Relaxed structures from a DFT study of gaseous Ta(OEt)3; name: triethoxotantalum

They can include metastable forms and fragments. An ion may have rearranged or come apart. Learned potentials proposed many of the starting structures.

The neutral form of Ta(OEt)3 (6 C, 15 H, 3 O and 1 Ta atoms, singlet), relaxed in ωB97X-D3(BJ):
25
pbc="F F F"
Ta -0.008 -0.326 0.492
C -0.085 2.183 -2.5
C -0.389 2.503 -1.046
O -0.264 1.359 -0.239
H -0.185 3.085 -3.123
H 0.943 1.8 -2.603
H -0.78 1.417 -2.879
H 0.303 3.273 -0.663
H -1.415 2.893 -0.938
C 0.924 -2.089 -2.944
C 0.87 -2.699 -1.553
O 0.501 -1.739 -0.596
H 1.659 -1.27 -2.978
H -0.061 -1.684 -3.225
H 1.213 -2.848 -3.688
H 1.853 -3.112 -1.27
H 0.139 -3.525 -1.517
C -0.823 0.8 4.192
C -0.495 -0.598 3.698
O -0.26 -0.606 2.312
H 0.01 1.489 3.983
H -1.726 1.184 3.692
H -1.004 0.792 5.279
H -1.325 -1.293 3.912
H 0.405 -0.989 4.203

The cation of Ta(OEt)3 (6 C, 15 H, 3 O and 1 Ta atoms, charge +1, doublet), relaxed in ωB97X-D3(BJ):
25
pbc="F F F"
Ta -0.009 -0.289 0.439
C -0.079 2.357 -2.519
C -0.394 2.581 -1.055
O -0.25 1.357 -0.313
H -0.195 3.303 -3.068
H 0.958 2.011 -2.652
H -0.765 1.619 -2.963
H 0.286 3.311 -0.591
H -1.429 2.921 -0.901
C 0.914 -2.251 -2.931
C 0.887 -2.752 -1.503
O 0.498 -1.698 -0.604
H 1.64 -1.431 -3.049
H -0.08 -1.9 -3.246
H 1.214 -3.071 -3.601
H 1.875 -3.102 -1.167
H 0.163 -3.568 -1.363
C -0.822 0.763 4.214
C -0.504 -0.604 3.649
O -0.274 -0.53 2.231
H 0.014 1.462 4.054
H -1.732 1.18 3.756
H -0.993 0.681 5.298
H -1.331 -1.315 3.795
H 0.406 -1.035 4.092

The anion of Ta(OEt)3 (6 C, 15 H, 3 O and 1 Ta atoms, charge -1, doublet), relaxed in ωB97X-D3(BJ):
25
pbc="F F F"
Ta -0.715 -0.514 0.374
C 0.363 2.033 -2.212
C -0.104 2.228 -0.77
O -1.066 1.279 -0.402
H 1.093 2.808 -2.508
H 0.831 1.042 -2.321
H -0.497 2.077 -2.901
H 0.779 2.19 -0.098
H -0.54 3.245 -0.66
C 0.983 -2.113 -3.11
C 0.123 -2.603 -1.947
O -0.384 -1.543 -1.216
H 1.842 -1.538 -2.729
H 0.397 -1.452 -3.768
H 1.362 -2.962 -3.708
H 0.728 -3.268 -1.298
H -0.713 -3.218 -2.341
C -0.464 0.954 4.335
C -0.648 -0.384 3.623
O -0.818 -0.208 2.262
H 0.427 1.472 3.946
H -1.337 1.603 4.159
H -0.343 0.811 5.424
H -1.529 -0.909 4.046
H 0.232 -1.03 3.819
